Computed properties of TiCrSn2O8 (Immm)

This crystal was derived from CrSnO4 (Cmmm; itself a constructed crystal) by replacing 50% of the Cr by Ti in an ordered pattern.

How was it computed?
Our DFT code relaxed the cell in r2SCAN, with our DFT code's soft PAW datasets, plane waves to 500 eV, Gaussian smearing of 0.1 eV. A copy was also relaxed with the hybrid HSE06 (our DFT code).

Computing times, on virtual CPUs of a shared AMD EPYC server
Method | k-points | One run
r2SCAN (our DFT code) | 7×7×7 | 88 s on 1 CPU
SCAN (VASP) | 7×7×7 | not given
HSE06 (our DFT code) | 7×7×7 | 49 s on 12 CPUs
One run is the wall time to compute the 12-atom cell from scratch, at fixed geometry with those k-points, plus any analysis of its bands, orbitals and charges, which differs between methods.

A machine-learned potential finds that this structure, once disturbed, distorts and gains at least 5 meV per atom. Bulk TiCrSn2O8 was computed with parallel spins. At its relaxed geometry under PBEsol, the lower of two antiparallel starts ends about 20 meV per magnetic atom higher, and no other order was tried.

Where are the atoms?
The crystal is orthorhombic (Immm). Its primitive cell in POSCAR format:
TiCrSn2O8
1.0
3.265 -3.2906 3.0775
3.265 3.2906 3.0775
-3.265 -3.2906 3.0775
O Ti Cr Sn
8 1 1 2
Direct
0.2963 0 0.7037
0.2918 0.5 0.2082
0.7037 0 0.2963
0.7082 0.5 0.7918
0.8138 0.9338 0.7476
0.8138 0.4386 0.2524
0.1862 0.5614 0.7476
0.1862 0.0662 0.2524
0 0 0
0 0.5 0.5
0.5 0.2488 0.7488
0.5 0.7512 0.2512

What does the calculation predict?
Property | Method and value
Band gap (eV) | r2SCAN gives 0.31, HSE06 gives 2.11
Formation energy (eV/atom) | r2SCAN gives −2.245, HSE06 gives −2.061
Spin moment per atom (μB) | r2SCAN gives 0.17, HSE06 gives 0.17
Volume per atom (Å³) | r2SCAN gives 11.02, HSE06 gives 10.91

In r2SCAN the valence edge is mainly O p and Cr d; the conduction edge is mainly Cr d and O p. PBEsol+DMFT in the program w2dynamics has no result, as its self-consistent loop didn't settle.

What is known of its stability?
At 0 K, r2SCAN finds no imaginary vibration at the zone centre, though the machine-learned potential PET-OMat-S finds it unstable, with imaginary vibration at the zone centre (down to 106i cm⁻¹).